Relaxed structures from a DFT study of Cd on Al's site at the I1 stacking fault on (0001) in AlN (P63mc)

They can include metastable forms and reference structures, such as a clean host or a free molecule. Learned potentials proposed many of the starting structures, and made any amorphous part.

A guest at one site (Al131CdN132, charge -1), relaxed in r2SCAN:
264
Lattice="9.3213 -5.3817 0 0 10.7633 0 -1.5536 0.8969 27.4203" pbc="T T T"
N 4.66 -2.691 1.878
N 7.768 -2.691 1.882
N 0.001 0 1.878
N 3.107 0 1.876
N 6.214 0 1.878
N 1.554 2.69 1.878
N 4.661 2.69 1.878
N 7.768 2.691 1.882
N 0 5.381 1.882
N 3.107 5.382 1.882
N 6.215 5.381 1.882
N 1.555 8.072 1.878
Al 7.769 -4.485 2.468
Al 3.107 -1.793 2.466
Al 6.214 -1.794 2.467
Al 1.555 0.896 2.466
Al 4.66 0.896 2.466
Al 7.767 0.896 2.468
Al 0.001 3.587 2.468
Al 3.107 3.587 2.467
Al 6.214 3.587 2.468
Al 1.554 6.279 2.468
Al 4.661 6.279 2.468
Al 0.001 8.97 2.467
N 7.769 -4.485 4.365
N 3.107 -1.794 4.363
N 6.215 -1.794 4.364
N 1.554 0.897 4.364
N 4.661 0.897 4.363
N 7.768 0.896 4.365
N 0.001 3.587 4.365
N 3.107 3.587 4.364
N 6.214 3.587 4.365
N 1.554 6.279 4.365
N 4.661 6.279 4.365
N 0.001 8.969 4.364
Al 4.661 -2.691 4.956
Al 7.768 -2.691 4.956
Al 0.001 0 4.957
Al 3.108 0 4.957
Al 6.214 0 4.956
Al 1.554 2.69 4.957
Al 4.661 2.69 4.957
Al 7.768 2.691 4.956
Al 0 5.381 4.956
Al 3.108 5.381 4.956
Al 6.215 5.382 4.956
Al 1.554 8.073 4.957
N 3.107 5.381 6.85
N 4.661 -2.691 6.85
N 7.769 -2.691 6.851
N 0 0 6.851
N 3.108 0 6.851
N 6.214 0 6.85
N 1.554 2.691 6.851
N 4.66 2.69 6.851
N 7.768 2.691 6.85
N 0 5.381 6.85
N 6.215 5.382 6.85
N 1.554 8.073 6.851
Al 7.768 -4.485 7.448
Al 3.108 -1.794 7.448
Al 6.215 -1.794 7.446
Al 1.554 0.897 7.447
Al 4.661 0.896 7.448
Al 7.768 0.897 7.446
Al 0.001 3.588 7.448
Al 3.107 3.588 7.448
Al 6.214 3.587 7.446
Al 1.554 6.279 7.446
Al 4.661 6.278 7.446
Al 0 8.969 7.448
N 7.768 -4.486 9.34
N 3.108 -1.794 9.34
N 6.216 -1.795 9.336
N 1.554 0.897 9.338
N 4.661 0.896 9.34
N 7.768 0.897 9.337
N 0.001 3.588 9.34
N 3.107 3.588 9.34
N 6.214 3.587 9.336
N 1.554 6.28 9.336
N 4.661 6.278 9.337
N 0 8.969 9.34
Al 4.664 -2.692 9.938
Al 7.768 -2.691 9.94
Al 0.001 0 9.941
Al 3.107 0 9.941
Al 6.216 -0.002 9.938
Al 1.554 2.689 9.941
Al 4.661 2.691 9.94
Al 7.766 2.69 9.938
Al 0.001 5.384 9.938
Al 3.107 5.384 9.938
Al 6.213 5.38 9.938
Al 1.554 8.072 9.94
N 4.667 -2.693 11.827
N 7.769 -2.692 11.829
N 0.001 0 11.83
N 3.107 0 11.83
N 6.219 -0.005 11.827
N 1.554 2.69 11.83
N 4.66 2.69 11.829
N 7.762 2.689 11.827
N 0.002 5.388 11.827
N 3.106 5.388 11.827
N 6.21 5.377 11.827
N 1.554 8.073 11.829
Al 3.113 -1.796 12.428
Al 6.218 -1.796 12.439
Al 1.554 0.897 12.445
Al 4.666 0.893 12.428
Al 7.768 0.897 12.436
Al 0.002 3.594 12.428
Al 3.106 3.594 12.428
Al 6.211 3.586 12.439
Al 1.554 6.282 12.439
Al 4.661 6.278 12.436
Al 7.764 6.274 12.428
Al -0.005 8.967 12.428
N 3.123 -1.803 14.318
N 6.219 -1.796 14.344
N 4.676 0.888 14.318
N 7.768 0.897 14.335
N 0.001 3.605 14.318
N 3.107 3.605 14.318
N 6.211 3.585 14.344
N 1.554 6.283 14.344
N 4.661 6.278 14.335
N 7.753 6.269 14.318
N -0.015 8.961 14.318
N 1.554 0.897 14.351
Al -0.025 1.808 14.939
Al 3.133 1.808 14.939
Al 1.554 9.837 14.939
Al 4.66 -0.896 14.95
Al 7.769 -0.894 14.957
Al 6.217 1.791 14.957
Al 1.554 4.483 14.95
Al 4.66 4.487 14.957
Al 7.77 4.485 14.95
Al -0.003 7.175 14.957
Al 3.111 7.175 14.957
Al 6.213 7.173 14.957
N -0.214 1.918 16.766
N 3.322 1.918 16.766
N 1.554 9.618 16.766
N 4.656 -0.894 16.852
N 7.743 -0.868 16.854
N 6.252 1.801 16.854
N 1.554 4.478 16.852
N 4.686 4.513 16.854
N 7.773 4.487 16.852
N -0.012 7.139 16.854
N 3.12 7.139 16.854
N 6.177 7.183 16.854
Al 6.209 -1.791 17.44
Al 4.692 0.912 17.44
Al -0.028 3.606 17.44
Al 3.136 3.606 17.44
Al 6.22 3.591 17.44
Al 1.554 6.272 17.44
Al 7.738 6.294 17.44
Al -0.001 8.935 17.44
Al 3.109 8.935 17.44
Cd 1.554 0.897 17.478
Al 7.768 0.897 17.453
Al 4.661 6.278 17.453
N 7.765 -4.481 19.355
N 6.211 -1.792 19.351
N 4.665 0.901 19.355
N 7.768 0.897 19.359
N -0.005 3.589 19.355
N 3.113 3.589 19.355
N 6.218 3.59 19.351
N 1.554 6.274 19.351
N 4.661 6.278 19.359
N 0.002 8.964 19.355
N 3.106 8.964 19.355
N 1.554 0.897 19.664
Al 6.213 -3.586 19.939
Al 4.655 -0.893 19.935
Al 7.765 -0.897 19.939
Al 6.217 1.796 19.939
Al 1.554 4.477 19.935
Al 4.664 4.485 19.939
Al 7.775 4.488 19.935
Al 0.001 7.173 19.939
Al 3.107 7.172 19.939
Al -0.014 1.802 19.987
Al 3.122 1.802 19.987
Al 1.554 9.849 19.987
N 4.659 -0.896 21.846
N 7.764 -0.894 21.845
N 6.22 1.796 21.845
N 1.554 4.482 21.846
N 4.666 4.488 21.845
N 7.77 4.485 21.846
N -0.001 7.17 21.845
N 3.108 7.17 21.845
N 6.209 7.177 21.845
N -0.031 1.812 21.891
N 3.139 1.812 21.891
N 1.554 9.829 21.891
Al 6.213 -1.793 22.427
Al 1.554 0.897 22.379
Al 4.672 0.896 22.441
Al 7.768 0.897 22.427
Al -0.005 3.597 22.441
Al 3.113 3.597 22.441
Al 6.216 3.588 22.427
Al 1.554 6.277 22.427
Al 4.661 6.278 22.427
Al 7.757 6.278 22.441
Al -0.005 8.96 22.441
Al 3.113 8.96 22.441
N 3.115 -1.799 24.342
N 6.216 -1.795 24.332
N 1.554 0.897 24.313
N 4.669 0.893 24.342
N 7.768 0.897 24.332
N 0 3.596 24.342
N 3.108 3.596 24.342
N 6.213 3.587 24.332
N 1.554 6.28 24.332
N 4.661 6.278 24.332
N 7.761 6.274 24.342
N -0.007 8.965 24.342
Al 6.213 -3.588 24.918
Al 1.554 -0.893 24.901
Al 4.664 -0.899 24.92
Al 7.767 -0.896 24.918
Al 0.004 1.792 24.901
Al 3.104 1.792 24.901
Al 6.217 1.794 24.918
Al 1.554 4.488 24.92
Al 4.662 4.486 24.918
Al 7.765 4.483 24.92
Al 0 7.173 24.918
Al 3.108 7.173 24.918
N 6.213 -3.587 26.819
N 1.554 -0.897 26.809
N 4.662 -0.898 26.82
N 7.766 -0.896 26.819
N 0.001 1.793 26.809
N 3.107 1.793 26.809
N 6.216 1.795 26.819
N 1.554 4.486 26.82
N 4.663 4.485 26.819
N 7.767 4.484 26.82
N 0.001 7.173 26.819
N 3.107 7.173 26.819
Al 3.106 -1.794 27.398
Al 6.214 -1.794 27.405
Al -1.552 0.898 27.398
Al 1.554 0.897 27.394
Al 4.66 0.898 27.398
Al 0 3.586 27.398
Al 3.108 3.586 27.398
Al 6.215 3.588 27.405
Al -1.553 6.278 27.404
Al 1.554 6.278 27.405
Al 4.661 6.278 27.404
Al 0.002 8.97 27.398

A guest at one site (Al131CdN132, charge -1), relaxed in r2SCAN:
264
Lattice="9.3213 -5.3817 0 0 10.7633 0 -1.5536 0.8969 27.4203" pbc="T T T"
Al 3.122 -0.008 0.039
Al 1.554 2.708 0.039
Al 9.307 5.373 0.039
N 4.665 -2.694 1.898
N 7.77 -2.692 1.898
N 3.139 -0.018 1.943
N 6.22 -0.002 1.898
N 1.554 2.728 1.943
N 4.659 2.69 1.898
N 7.763 2.687 1.898
N -0.001 5.388 1.898
N 3.108 5.388 1.898
N 6.209 5.38 1.898
N 1.554 8.075 1.898
N -0.032 10.745 1.943
Al 1.554 0.897 2.431
Al 6.216 -1.794 2.479
Al 4.672 0.897 2.494
Al 7.768 0.897 2.479
Al -0.006 3.597 2.494
Al 3.113 3.597 2.494
Al 6.213 3.587 2.479
Al 1.554 6.28 2.479
Al 4.661 6.279 2.479
Al 7.757 6.279 2.494
Al -0.005 8.96 2.494
Al 3.113 8.96 2.494
N 7.76 -4.48 4.394
N 6.213 -1.793 4.384
N 1.554 0.897 4.365
N 4.668 0.901 4.394
N 7.768 0.897 4.384
N -0.007 3.592 4.394
N 3.115 3.592 4.394
N 6.216 3.589 4.384
N 1.554 6.277 4.384
N 4.661 6.279 4.384
N 0 8.961 4.394
N 3.107 8.961 4.394
Al 4.662 -2.692 4.97
Al 7.765 -2.689 4.972
Al 0.003 0.002 4.953
Al 3.104 0.002 4.953
Al 6.216 0 4.97
Al 1.554 2.687 4.953
Al 4.664 2.693 4.972
Al 7.766 2.69 4.97
Al 0 5.384 4.97
Al 3.108 5.384 4.97
Al 6.212 5.381 4.97
Al 1.554 8.069 4.972
N 4.663 -2.691 6.871
N 7.767 -2.69 6.872
N 0 0 6.861
N 3.107 0 6.861
N 6.216 -0.001 6.871
N 1.554 2.691 6.861
N 4.662 2.692 6.872
N 7.766 2.69 6.871
N 0 5.384 6.871
N 3.107 5.384 6.871
N 6.213 5.381 6.871
N 1.554 8.071 6.872
Al 7.769 -4.486 7.45
Al 3.107 -1.792 7.45
Al 1.554 0.897 7.446
Al 4.659 0.896 7.45
Al 0.002 3.587 7.45
Al 3.106 3.587 7.45
Al 0 8.971 7.45
Al 6.215 -1.794 7.456
Al 7.768 0.897 7.456
Al 6.214 3.588 7.456
Al 1.554 6.279 7.456
Al 4.661 6.279 7.456
N 7.768 -4.485 9.35
N 3.107 -1.793 9.35
N 1.554 0.897 9.347
N 4.66 0.897 9.35
N 0.001 3.588 9.35
N 3.106 3.588 9.35
N 0 8.97 9.35
N 6.214 -1.794 9.354
N 7.768 0.897 9.354
N 6.214 3.588 9.354
N 1.554 6.279 9.354
N 4.661 6.279 9.354
Al 4.66 -2.69 9.94
Al 7.769 -2.691 9.939
Al 0.001 0.001 9.938
Al 3.106 0.001 9.938
Al 6.214 0.001 9.94
Al 1.554 2.69 9.938
Al 4.66 2.691 9.938
Al 7.769 2.691 9.94
Al 0 5.381 9.94
Al 3.107 5.381 9.94
Al 6.215 5.382 9.94
Al 1.554 8.074 9.938
N 4.66 -2.69 11.836
N 7.768 -2.691 11.836
N 0 0 11.835
N 3.107 0.001 11.835
N 6.214 0 11.836
N 1.554 2.691 11.835
N 4.66 2.691 11.835
N 7.768 2.691 11.836
N 0 5.381 11.836
N 3.107 5.381 11.836
N 6.215 5.382 11.836
N 1.553 8.073 11.835
Al 7.768 -4.484 12.429
Al 3.107 -1.793 12.428
Al 6.214 -1.794 12.428
Al 1.553 0.897 12.429
Al 4.66 0.897 12.428
Al 7.768 0.897 12.428
Al 0 3.587 12.429
Al 3.107 3.588 12.428
Al 6.214 3.588 12.428
Al 1.554 6.279 12.428
Al 4.661 6.279 12.428
Al 0 8.97 12.428
N 7.768 -4.484 14.335
N 3.107 -1.793 14.334
N 6.215 -1.794 14.335
N 1.553 0.897 14.335
N 4.66 0.898 14.334
N 7.768 0.897 14.334
N 0 3.588 14.335
N 3.107 3.588 14.335
N 6.215 3.588 14.334
N 1.554 6.279 14.334
N 4.661 6.279 14.334
N 0 8.97 14.335
Al 6.215 -3.588 14.944
Al 1.554 -0.896 14.944
Al 4.66 -0.897 14.941
Al 7.768 -0.897 14.944
Al 0 1.794 14.944
Al 3.107 1.794 14.944
Al 6.214 1.794 14.942
Al 1.553 4.485 14.943
Al 4.661 4.485 14.941
Al 7.768 4.485 14.943
Al 0 7.175 14.941
Al 3.107 7.176 14.942
N 6.214 -3.588 16.835
N 1.554 -0.896 16.835
N 4.66 -0.896 16.83
N 7.768 -0.896 16.835
N 0 1.794 16.835
N 3.107 1.793 16.835
N 6.214 1.794 16.832
N 1.553 4.485 16.835
N 4.661 4.485 16.83
N 7.767 4.485 16.835
N 0 7.175 16.83
N 3.107 7.176 16.832
Al 7.768 -4.484 17.437
Al 3.109 -1.794 17.433
Al 6.213 -1.793 17.431
Al 1.553 0.898 17.438
Al 4.662 0.896 17.433
Al 7.768 0.899 17.433
Al 0 3.587 17.437
Al 3.109 3.589 17.431
Al 6.213 3.588 17.433
Al 1.553 6.28 17.433
Al 4.66 6.278 17.433
Al 0 8.968 17.431
N 7.768 -4.485 19.328
N 3.111 -1.795 19.321
N 6.21 -1.791 19.317
N 1.554 0.897 19.328
N 4.664 0.895 19.321
N 7.768 0.901 19.321
N 0 3.588 19.328
N 3.111 3.59 19.317
N 6.211 3.587 19.321
N 1.553 6.283 19.321
N 4.658 6.277 19.321
N 0 8.965 19.317
Al 6.209 -3.584 19.921
Al 4.66 -0.896 19.932
Al 7.762 -0.894 19.921
Al 0 1.794 19.942
Al 3.113 1.798 19.921
Al 6.214 1.794 19.93
Al 1.559 4.488 19.921
Al 4.662 4.485 19.932
Al 7.768 4.478 19.921
Al 0 7.175 19.932
Al 3.107 7.176 19.93
Al 1.553 9.86 19.921
N 6.198 -3.578 21.801
N 4.657 -0.895 21.826
N 7.752 -0.888 21.801
N 0 1.794 21.835
N 3.123 1.804 21.801
N 6.214 1.794 21.818
N 1.57 4.494 21.801
N 4.664 4.487 21.826
N 7.768 4.466 21.801
N 0 7.172 21.826
N 3.107 7.176 21.818
N 1.553 9.848 21.801
Al 6.216 -1.794 22.423
Al 1.579 0.882 22.41
Al 4.663 0.899 22.43
Al 7.765 0.898 22.43
Al 0 3.617 22.41
Al 3.106 3.587 22.423
Al 6.215 3.585 22.43
Al 1.557 6.279 22.43
Al 4.659 6.281 22.43
Al 7.742 6.264 22.41
Al 0 8.971 22.423
Al 3.106 8.967 22.43
N 1.768 0.773 24.238
N 0 3.836 24.238
N 7.554 6.155 24.238
N 6.219 -1.797 24.325
N 4.698 0.89 24.326
N 7.756 0.933 24.326
N 3.102 3.585 24.325
N 6.189 3.559 24.326
N 1.566 6.315 24.326
N 4.623 6.271 24.326
N 3.132 8.941 24.326
N 0 8.976 24.325
Al 4.666 -0.9 24.914
Al 7.766 -0.863 24.913
Al 3.137 1.779 24.913
Al 6.214 1.794 24.926
Al 1.555 4.519 24.913
Al 4.655 4.482 24.914
Al 7.739 4.467 24.913
Al 0 7.182 24.914
Al 3.107 7.176 24.926
Al 6.184 7.16 24.913
Al 1.582 9.848 24.913
Cd 0 1.794 24.952
N 1.559 -0.898 26.828
N 4.664 -0.899 26.824
N 7.77 -0.892 26.828
N 3.111 1.79 26.828
N 6.214 1.794 26.832
N 1.552 4.49 26.828
N 4.657 4.483 26.824
N 7.763 4.484 26.828
N 0 7.18 26.824
N 3.107 7.176 26.832
N 6.211 7.172 26.828
N 0 1.794 27.138
Al 3.11 -1.794 27.412
Al 6.221 -1.797 27.408
Al 4.663 0.895 27.412
Al 3.101 3.584 27.408
Al 6.211 3.587 27.412
Al -1.552 6.282 27.412
Al 1.553 6.282 27.412
Al 4.659 6.277 27.412
Al 0 8.977 27.408

A guest at one site (Al131CdN132, charge -1), relaxed in r2SCAN:
264
Lattice="9.3213 -5.3817 0 0 10.7633 0 -1.5536 0.8969 27.4203" pbc="T T T"
Cd 0 0 0.022
N 4.658 -2.689 1.894
N 7.763 -2.69 1.898
N 3.111 0.004 1.898
N 6.215 0 1.902
N 1.559 2.692 1.898
N 4.665 2.693 1.894
N 7.77 2.686 1.898
N 0.001 5.378 1.894
N 3.108 5.382 1.902
N 6.211 5.386 1.898
N 1.552 8.067 1.898
N 0.001 0 2.208
Al 7.753 -4.476 2.53
Al 3.101 -1.79 2.478
Al 6.212 -1.793 2.482
Al 1.569 0.906 2.53
Al 4.663 0.899 2.482
Al 7.769 0.894 2.482
Al 0.001 3.58 2.478
Al 3.111 3.588 2.482
Al 6.221 3.592 2.478
Al 1.553 6.276 2.482
Al 4.659 6.281 2.482
Al 0.001 8.952 2.53
N 7.736 -4.466 4.434
N 3.106 -1.793 4.389
N 6.21 -1.79 4.388
N 1.586 0.916 4.434
N 4.667 0.899 4.388
N 7.767 0.891 4.388
N 0.001 3.586 4.389
N 3.112 3.592 4.388
N 6.217 3.589 4.389
N 1.555 6.273 4.388
N 4.656 6.281 4.388
N 0.001 8.933 4.434
Al 0.001 0 4.921
Al 4.66 -2.69 4.97
Al 7.763 -2.681 4.984
Al 3.119 0 4.984
Al 6.215 0 4.97
Al 1.559 2.7 4.984
Al 4.663 2.692 4.97
Al 7.763 2.681 4.984
Al 0.001 5.38 4.97
Al 3.108 5.382 4.97
Al 6.204 5.382 4.984
Al 1.56 8.063 4.984
N 4.663 -2.692 6.875
N 7.768 -2.682 6.885
N 0.001 0 6.856
N 3.115 -0.004 6.885
N 6.215 0 6.875
N 1.554 2.699 6.885
N 4.66 2.69 6.875
N 7.761 2.686 6.885
N 0.001 5.384 6.875
N 3.108 5.382 6.875
N 6.207 5.378 6.885
N 1.561 8.068 6.885
Al 7.772 -4.487 7.443
Al 1.551 0.895 7.443
Al 0.001 8.973 7.443
Al 3.111 -1.796 7.463
Al 6.213 -1.792 7.461
Al 4.663 0.898 7.461
Al 7.768 0.895 7.461
Al 0.001 3.592 7.463
Al 3.109 3.589 7.461
Al 6.211 3.586 7.463
Al 1.555 6.277 7.461
Al 4.659 6.279 7.461
N 7.769 -4.485 9.351
N 3.109 -1.795 9.362
N 6.213 -1.793 9.361
N 1.554 0.897 9.351
N 4.663 0.898 9.361
N 7.769 0.895 9.361
N 0.001 3.589 9.362
N 3.109 3.589 9.361
N 6.214 3.587 9.362
N 1.554 6.277 9.361
N 4.66 6.28 9.361
N 0.001 8.97 9.351
Al 4.661 -2.691 9.947
Al 7.768 -2.692 9.94
Al 0.001 0 9.936
Al 3.106 0.001 9.94
Al 6.215 0 9.946
Al 1.554 2.689 9.94
Al 4.661 2.691 9.947
Al 7.77 2.691 9.94
Al 0.001 5.381 9.947
Al 3.108 5.382 9.946
Al 6.216 5.383 9.94
Al 1.552 8.073 9.94
N 4.661 -2.691 11.844
N 7.768 -2.691 11.84
N 0 0 11.838
N 3.107 0.001 11.84
N 6.215 0 11.844
N 1.554 2.69 11.841
N 4.661 2.691 11.844
N 7.769 2.691 11.841
N 0.001 5.382 11.844
N 3.108 5.382 11.844
N 6.215 5.382 11.84
N 1.553 8.073 11.84
Al 7.769 -4.485 12.429
Al 3.107 -1.793 12.429
Al 6.215 -1.794 12.431
Al 1.553 0.897 12.429
Al 4.66 0.897 12.431
Al 7.768 0.898 12.431
Al 0 3.587 12.429
Al 3.107 3.587 12.431
Al 6.216 3.588 12.429
Al 1.554 6.279 12.431
Al 4.662 6.278 12.431
Al 0 8.97 12.429
N 7.769 -4.485 14.339
N 3.107 -1.794 14.339
N 6.215 -1.794 14.34
N 1.554 0.897 14.338
N 4.661 0.897 14.34
N 7.768 0.897 14.34
N 0 3.588 14.339
N 3.107 3.588 14.34
N 6.215 3.588 14.339
N 1.554 6.279 14.34
N 4.662 6.278 14.34
N 0 8.97 14.338
Al 6.215 -3.588 14.944
Al 1.554 -0.897 14.944
Al 4.661 -0.897 14.943
Al 7.769 -0.897 14.944
Al 0 1.794 14.944
Al 3.107 1.793 14.943
Al 6.214 1.794 14.943
Al 1.554 4.485 14.943
Al 4.661 4.485 14.944
Al 7.768 4.485 14.944
Al 0.001 7.176 14.943
Al 3.108 7.176 14.943
N 6.215 -3.588 16.837
N 1.554 -0.897 16.837
N 4.662 -0.897 16.836
N 7.768 -0.897 16.837
N 0 1.794 16.837
N 3.107 1.793 16.836
N 6.214 1.795 16.836
N 1.553 4.485 16.836
N 4.662 4.485 16.837
N 7.768 4.485 16.837
N 0.001 7.176 16.836
N 3.108 7.175 16.836
Al 7.768 -4.485 17.435
Al 3.108 -1.794 17.431
Al 6.215 -1.794 17.434
Al 1.554 0.897 17.434
Al 4.661 0.897 17.432
Al 7.768 0.898 17.431
Al 0.001 3.587 17.434
Al 3.107 3.588 17.431
Al 6.215 3.588 17.434
Al 1.554 6.279 17.432
Al 4.662 6.279 17.434
Al 0 8.97 17.434
N 7.768 -4.485 19.326
N 3.108 -1.794 19.321
N 6.214 -1.794 19.325
N 1.554 0.898 19.325
N 4.661 0.897 19.323
N 7.768 0.898 19.321
N 0.001 3.587 19.325
N 3.107 3.588 19.321
N 6.215 3.588 19.325
N 1.554 6.279 19.323
N 4.661 6.279 19.325
N 0 8.969 19.325
Al 6.215 -3.588 19.929
Al 1.556 -0.898 19.922
Al 4.66 -0.896 19.924
Al 7.768 -0.895 19.922
Al 0 1.794 19.929
Al 3.109 1.795 19.924
Al 6.215 1.792 19.924
Al 1.556 4.485 19.924
Al 4.66 4.484 19.922
Al 7.768 4.486 19.929
Al 0 7.174 19.924
Al 3.106 7.177 19.924
N 6.215 -3.588 21.819
N 1.558 -0.899 21.808
N 4.658 -0.895 21.812
N 7.768 -0.892 21.808
N 0.001 1.794 21.819
N 3.111 1.796 21.812
N 6.215 1.79 21.812
N 1.558 4.486 21.812
N 4.657 4.482 21.808
N 7.768 4.485 21.819
N 0 7.172 21.812
N 3.105 7.178 21.812
Al 7.768 -4.485 22.433
Al 3.108 -1.794 22.423
Al 6.215 -1.787 22.412
Al 1.56 0.894 22.412
Al 4.661 0.897 22.421
Al 7.768 0.898 22.423
Al 0 3.594 22.412
Al 3.107 3.587 22.423
Al 6.209 3.585 22.412
Al 1.554 6.279 22.421
Al 4.656 6.275 22.412
Al 0.006 8.966 22.412
N 7.768 -4.485 24.326
N 3.111 -1.796 24.317
N 6.215 -1.775 24.292
N 1.57 0.888 24.292
N 4.661 0.897 24.309
N 7.768 0.901 24.317
N 0 3.607 24.292
N 3.104 3.586 24.317
N 6.198 3.579 24.292
N 1.554 6.279 24.309
N 4.645 6.269 24.292
N 0.017 8.96 24.292
Al 6.189 -3.573 24.901
Al 1.553 -0.896 24.914
Al 4.662 -0.894 24.92
Al 7.768 -0.898 24.914
Al 0.026 1.809 24.901
Al 3.11 1.792 24.92
Al 6.212 1.793 24.92
Al 1.553 4.488 24.92
Al 4.663 4.486 24.914
Al 7.768 4.455 24.901
Al 0.004 7.175 24.92
Al 3.106 7.173 24.92
N 6 -3.464 26.729
N 0.215 1.918 26.729
N 7.768 4.237 26.729
N 1.549 -0.894 26.816
N 4.636 -0.868 26.817
N 7.768 -0.903 26.816
N 3.145 1.802 26.817
N 6.202 1.758 26.817
N 1.579 4.514 26.817
N 4.666 4.488 26.816
N 0.013 7.139 26.817
N 3.07 7.183 26.817
Al 3.102 -1.791 27.404
Al 6.186 -1.775 27.404
Al 1.584 0.913 27.404
Al 4.661 0.897 27.417
Al 0.029 3.606 27.404
Al 3.113 3.591 27.404
Al 6.213 3.554 27.404
Al -1.553 6.273 27.404
Al 1.554 6.279 27.417
Al 4.631 6.294 27.404
Al 0.002 8.936 27.404
